Relaxed crystal structures

Al2SiS (Pna21), relaxed in r2SCAN:
{"group": "Pna2_1", "cell": {"a": 6.846, "b": 7.818, "c": 6.471}, "sites": [["S", "4a", 0.0778, 0.6264, 0], ["Si", "4a", 0.0926, 0.1223, -0.0002], ["Al", "4a", 0.0879, 0.1214, 0.3734], ["Al", "4a", 0.0781, 0.6292, 0.3747]]}
